Relaxed surfaces of Sc3SnN (Pm-3m)

Miller indices refer to the conventional cell with roughly a = 4.5 Å. A slab's termination, or an adsorbate's site, needn't be the most stable one. Unless it was free, the lattice is the bulk crystal's, which may come from another functional.

A (100) slab (3 N, 9 Sc and 3 Sn atoms), relaxed in r2SCAN with the first 5 atoms held:
15
Lattice="4.4446 0 0 0 4.4446 0 0 0 26.0115" pbc="T T F"
Sn 0 0 11.895
Sc 2.222 2.222 11.895
Sc 2.222 0 14.117
Sc 0 2.222 14.117
N 2.222 2.222 14.117
Sn 0 0 7.476
Sc 2.222 2.222 7.477
Sc 2.222 0 9.668
Sc 0 2.222 9.668
N 2.222 2.222 9.651
Sc 2.222 2.222 16.322
Sn 0 0 16.384
N 2.222 2.222 18.534
Sc 2.222 0 18.595
Sc 0 2.222 18.595

A (110) slab (5 N, 15 Sc and 5 Sn atoms), relaxed in r2SCAN:
25
Lattice="4.4446 0 0 0 6.2856 0 0 0 30.614" pbc="T T F"
Sc 2.222 1.602 7.679
N 2.222 0.094 9.05
Sn 0 3.079 9.01
Sc 0 6.182 8.973
Sc 2.222 4.618 10.442
Sc 2.222 1.53 10.704
Sn 0 6.285 12.139
Sc 0 3.177 12.185
N 2.222 3.166 12.157
Sc 2.222 4.761 13.708
Sc 2.222 1.62 13.774
Sc 0 0.017 15.307
N 2.222 0.012 15.307
Sn 0 3.168 15.307
Sc 2.222 1.62 16.84
Sc 2.222 4.761 16.906
Sc 0 3.177 18.429
N 2.222 3.166 18.457
Sn 0 6.285 18.475
Sc 2.222 1.53 19.911
Sc 2.222 4.618 20.172
N 2.222 0.094 21.564
Sn 0 3.079 21.604
Sc 0 6.182 21.641
Sc 2.222 1.602 22.935

A (310) slab (8 N, 24 Sc and 8 Sn atoms), relaxed in r2SCAN with the first 15 atoms held:
40
Lattice="4.4446 0 0 0 14.0551 0 0 0 26.8468" pbc="T T F"
Sc 2.222 6.325 11.667
Sc 2.222 13.352 11.667
Sc 0 4.217 12.369
N 2.222 4.217 12.369
Sn 0 11.244 12.369
Sc 2.222 2.108 13.072
Sc 2.222 9.136 13.072
Sc 0 0 13.775
N 2.222 0 13.775
Sn 0 7.028 13.775
Sc 2.222 4.919 14.478
Sc 2.222 11.947 14.478
Sn 0 2.811 15.18
Sc 0 9.839 15.18
N 2.222 9.839 15.18
Sc 2.222 11.719 7.6
Sn 0 9.817 8.203
Sc 2.222 0.564 8.819
Sc 2.222 7.735 8.912
N 2.222 12.619 9.533
Sn 0 5.677 9.601
Sc 0 12.598 9.608
Sc 2.222 3.666 10.238
Sc 2.222 10.521 10.32
Sn 0 1.451 10.802
Sc 0 8.429 10.989
N 2.222 8.421 10.968
Sc 2.222 0.722 15.845
Sc 2.222 7.711 16.012
N 2.222 5.557 16.534
Sn 0 12.693 16.587
Sc 0 5.659 16.782
Sc 2.222 3.531 17.316
Sc 2.222 10.478 17.349
N 2.222 1.439 17.946
Sn 0 8.502 17.944
Sc 0 1.465 17.956
Sc 2.222 13.425 18.705
N 2.222 11.44 19.231
Sc 0 11.22 19.373
